Relaxed surfaces of In5TaRh6 (Cmmm)

Miller indices refer to the conventional cell with roughly a = 4.4 Å, b = 13.0 Å, c = 7.0 Å. A slab's termination, or an adsorbate's site, needn't be the most stable one. Unless it was free, the lattice is the bulk crystal's, which may come from another functional.

A (010) slab with H added as an adsorbate (HIn20Rh24Ta4), relaxed in RPBE with the first 32 atoms held:
49
Lattice="4.4312 7.0495 0 -4.4312 7.0495 0 0 0 25.9823" pbc="T T F"
In 0 3.525 5.934
In 0 10.574 5.934
In 0 0 6.035
In 0 7.05 6.035
Rh -2.216 5.185 6.407
Rh 2.216 5.185 6.407
Rh -2.216 8.914 6.407
Rh 2.216 8.914 6.407
Rh 0 1.918 8.447
Ta -2.216 3.525 8.36
Ta 2.216 3.525 8.36
Rh 0 5.132 8.447
In -2.216 7.05 8.39
In 2.216 7.05 8.39
Rh 0 8.967 8.447
Rh 0 12.181 8.447
In 0 0 10.599
Rh -2.216 5.259 10.586
Rh 2.216 5.259 10.586
In 0 7.05 10.599
Rh -2.216 8.841 10.586
Rh 2.216 8.841 10.586
In 0 3.525 10.658
In 0 10.574 10.658
In -2.216 3.525 12.824
In 2.216 3.525 12.824
Rh 0 1.791 12.896
Rh 0 5.259 12.896
In -2.216 7.05 12.883
In 2.216 7.05 12.883
Rh 0 8.841 12.896
Rh 0 12.308 12.896
Rh -2.272 5.141 15.028
Rh 2.272 5.141 15.028
Rh -2.216 8.967 15.047
Rh 2.216 8.967 15.047
In 0 0.035 15.094
Ta 0 3.535 15.115
In 0 7.027 15.095
Ta 0 10.552 15.11
Rh 0 1.927 17.096
Rh 0 5.15 17.055
Rh 0 8.899 17.062
Rh 0 12.366 17.182
In -2.247 3.58 17.538
In 2.246 3.58 17.538
In -2.213 7.04 17.475
In 2.213 7.039 17.475
H 0 12.293 18.795

A (010) slab with H added as an adsorbate (HIn20Rh24Ta4), relaxed in RPBE with the first 32 atoms held:
49
Lattice="4.4312 7.0495 0 -4.4312 7.0495 0 0 0 25.9823" pbc="T T F"
In 0 3.525 5.934
In 0 10.574 5.934
In 0 0 6.035
In 0 7.05 6.035
Rh -2.216 5.185 6.407
Rh 2.216 5.185 6.407
Rh -2.216 8.914 6.407
Rh 2.216 8.914 6.407
Rh 0 1.918 8.447
Ta -2.216 3.525 8.36
Ta 2.216 3.525 8.36
Rh 0 5.132 8.447
In -2.216 7.05 8.39
In 2.216 7.05 8.39
Rh 0 8.967 8.447
Rh 0 12.181 8.447
In 0 0 10.599
Rh -2.216 5.259 10.586
Rh 2.216 5.259 10.586
In 0 7.05 10.599
Rh -2.216 8.841 10.586
Rh 2.216 8.841 10.586
In 0 3.525 10.658
In 0 10.574 10.658
In -2.216 3.525 12.824
In 2.216 3.525 12.824
Rh 0 1.791 12.896
Rh 0 5.259 12.896
In -2.216 7.05 12.883
In 2.216 7.05 12.883
Rh 0 8.841 12.896
Rh 0 12.308 12.896
Rh -2.214 5.144 15.033
Rh 2.214 5.144 15.033
Rh -2.217 8.955 15.033
Rh 2.217 8.955 15.033
In 0 0.08 15.118
Ta 0 3.525 15.074
In 0 6.969 15.118
Ta 0 10.574 15.115
Rh 0 8.835 17.029
Rh 0 12.313 17.029
Rh 0 2.071 17.182
Rh 0 4.978 17.182
In -2.216 7.05 17.476
In 2.216 7.05 17.476
In -2.08 10.574 17.529
In 2.08 10.574 17.529
H 0 3.525 18.303

A (010) slab with S added as an adsorbate (In20Rh24STa4), relaxed in RPBE with the first 32 atoms held:
49
Lattice="4.4312 7.0495 0 -4.4312 7.0495 0 0 0 25.9823" pbc="T T F"
In 0 3.525 5.934
In 0 10.574 5.934
In 0 0 6.035
In 0 7.05 6.035
Rh -2.216 5.185 6.407
Rh 2.216 5.185 6.407
Rh -2.216 8.914 6.407
Rh 2.216 8.914 6.407
Rh 0 1.918 8.447
Ta -2.216 3.525 8.36
Ta 2.216 3.525 8.36
Rh 0 5.132 8.447
In -2.216 7.05 8.39
In 2.216 7.05 8.39
Rh 0 8.967 8.447
Rh 0 12.181 8.447
In 0 0 10.599
Rh -2.216 5.259 10.586
Rh 2.216 5.259 10.586
In 0 7.05 10.599
Rh -2.216 8.841 10.586
Rh 2.216 8.841 10.586
In 0 3.525 10.658
In 0 10.574 10.658
In -2.216 3.525 12.824
In 2.216 3.525 12.824
Rh 0 1.791 12.896
Rh 0 5.259 12.896
In -2.216 7.05 12.883
In 2.216 7.05 12.883
Rh 0 8.841 12.896
Rh 0 12.308 12.896
Rh 2.215 5.094 15.049
Rh -2.213 5.162 15.043
Rh 2.246 8.973 15.036
Ta -0.02 3.508 15.116
In 0.02 7.067 15.051
In 4.414 7.051 15.099
Rh -2.256 8.96 15.074
Ta 0.01 10.579 15.096
Rh 0.007 5.217 17.03
Rh 0.048 8.916 17.026
Rh -0.177 1.822 17.15
Rh -0.005 12.204 17.055
In 2.159 7.029 17.444
In -2.13 7.005 17.454
In -2.193 10.579 17.535
In 2.191 10.605 17.554
S -3.219 8.717 19.073

A (010) slab with S added as an adsorbate (In20Rh24STa4), relaxed in RPBE with the first 32 atoms held:
49
Lattice="4.4312 7.0495 0 -4.4312 7.0495 0 0 0 25.9823" pbc="T T F"
In 0 3.525 5.934
In 0 10.574 5.934
In 0 0 6.035
In 0 7.05 6.035
Rh -2.216 5.185 6.407
Rh 2.216 5.185 6.407
Rh -2.216 8.914 6.407
Rh 2.216 8.914 6.407
Rh 0 1.918 8.447
Ta -2.216 3.525 8.36
Ta 2.216 3.525 8.36
Rh 0 5.132 8.447
In -2.216 7.05 8.39
In 2.216 7.05 8.39
Rh 0 8.967 8.447
Rh 0 12.181 8.447
In 0 0 10.599
Rh -2.216 5.259 10.586
Rh 2.216 5.259 10.586
In 0 7.05 10.599
Rh -2.216 8.841 10.586
Rh 2.216 8.841 10.586
In 0 3.525 10.658
In 0 10.574 10.658
In -2.216 3.525 12.824
In 2.216 3.525 12.824
Rh 0 1.791 12.896
Rh 0 5.259 12.896
In -2.216 7.05 12.883
In 2.216 7.05 12.883
Rh 0 8.841 12.896
Rh 0 12.308 12.896
Rh -2.197 5.139 15.032
Rh 2.197 5.139 15.032
Rh -2.234 8.96 15.032
Rh 2.234 8.96 15.032
In 0 0.079 15.124
Ta 0 3.525 15.054
In 0 6.97 15.124
Ta 0 10.574 15.132
Rh 0 8.834 17.026
Rh 0 12.315 17.026
Rh 0 2.059 17.203
Rh 0 4.991 17.203
In -2.216 7.05 17.472
In 2.216 7.05 17.472
In -2.045 10.574 17.601
In 2.045 10.574 17.601
S 0 3.525 19.109
